Relaxed structures: Fd-3m MgAl2O4(111) on C2/c Nb2O5(100)

2 cells of MgAl2O4(111) on 2 of Nb2O5(100), with [1-10] along [001]; the film is strained by −1.4% and −2.7% in the plane and +1.0% along its normal. The learned potential PET-MAD placed the film on the substrate, for up to three pairs of terminations. DFT then relaxed up to 6 Å on each side of the interface, with the rest of the substrate held and the rest of the film rigid, and the same atoms of each slab alone.

The strained slab of Fd-3m MgAl2O4(111) alone (32 Al, 16 Mg and 64 O atoms), relaxed in r2SCAN+rVV10:
112
Lattice="0 5.5447 0 -9.7361 0 0 0 0 32" pbc="T T F"
Al -6.73 1.158 6.888
Mg -0.342 1.158 7.191
Mg -4.924 3.93 7.246
O -8.238 1.158 7.65
O -5.985 2.465 7.642
O -5.986 5.396 7.642
O -3.5 1.157 7.943
O -1.058 2.625 7.932
O -3.305 3.93 7.937
O -1.058 5.235 7.931
O -8.322 3.93 7.959
Al -2.617 2.551 8.866
Al -0.261 3.93 8.862
Al -2.617 5.309 8.866
Al -4.966 1.158 8.979
Al -7.595 2.615 8.964
Al -7.595 5.245 8.963
O -6.71 1.158 9.733
O -1.818 3.93 9.941
O -6.843 3.93 10.04
O -2.065 1.158 10.079
O -4.236 2.405 10.071
O -9.03 2.665 10.084
O -9.03 5.195 10.083
O -4.236 5.456 10.072
Mg -0.29 1.158 10.733
Mg -5.069 3.93 10.774
Al -3.472 1.159 11.298
Al -8.375 3.931 11.324
Mg -6.724 1.158 11.796
Mg -1.861 3.931 11.842
O -4.944 1.16 12.529
O -2.772 2.408 12.536
O -7.638 2.682 12.537
O -0.076 3.933 12.529
O -7.64 5.18 12.536
O -2.77 5.454 12.537
O -0.256 1.159 12.671
O -5.124 3.932 12.671
Al -9.175 2.546 13.649
Al -4.305 2.546 13.65
Al -9.173 5.318 13.65
Al -4.307 5.318 13.649
Al -1.872 1.158 13.65
Al -6.74 3.931 13.65
O -3.488 1.159 14.629
O -8.356 3.931 14.629
O -8.537 1.159 14.769
O -0.974 2.409 14.763
O -5.84 2.682 14.764
O -3.669 3.932 14.769
O -5.842 5.181 14.763
O -0.972 5.454 14.764
Mg -6.751 1.159 15.448
Mg -1.883 3.932 15.448
Al -0.249 1.159 16
Al -5.117 3.932 16
Mg -3.484 1.159 16.553
Mg -8.352 3.931 16.553
O -1.699 1.16 17.231
O -9.262 2.408 17.238
O -4.393 2.682 17.239
O -6.567 3.933 17.231
O -4.394 5.18 17.238
O -9.261 5.454 17.239
O -6.746 1.159 17.373
O -1.878 3.932 17.373
Al -8.363 1.158 18.352
Al -5.93 2.546 18.351
Al -1.06 2.546 18.352
Al -3.495 3.931 18.352
Al -5.928 5.318 18.352
Al -1.062 5.318 18.351
O -0.243 1.159 19.33
O -5.111 3.931 19.33
O -5.292 1.159 19.471
O -7.465 2.409 19.465
O -2.594 2.682 19.466
O -0.423 3.932 19.471
O -2.597 5.181 19.465
O -7.462 5.454 19.466
Mg -3.505 1.159 20.185
Mg -8.378 3.931 20.233
Al -6.734 1.16 20.7
Al -1.891 3.932 20.721
Mg -0.3 1.158 21.243
Mg -5.082 3.933 21.292
O -8.257 1.16 21.942
O -6.084 2.427 21.906
O -1.129 2.69 21.907
O -3.302 3.93 21.904
O -1.13 5.171 21.907
O -6.083 5.439 21.908
O -3.556 1.158 22.066
O -8.395 3.934 22.239
Al -7.52 2.484 23.044
Al -0.394 3.93 23.028
Al -7.522 5.382 23.046
Al -2.759 2.539 23.143
Al -2.759 5.321 23.143
Al -5.106 1.158 23.166
O -6.786 1.161 24.029
O -2.025 1.157 24.025
O -1.876 3.931 24.034
O -4.306 2.467 24.066
O -4.307 5.393 24.065
O -9.127 2.638 24.326
O -6.893 3.931 24.333
O -9.124 5.228 24.337
Mg -0.432 1.161 24.793
Mg -5.05 3.929 24.78
Al -8.388 3.929 25.168
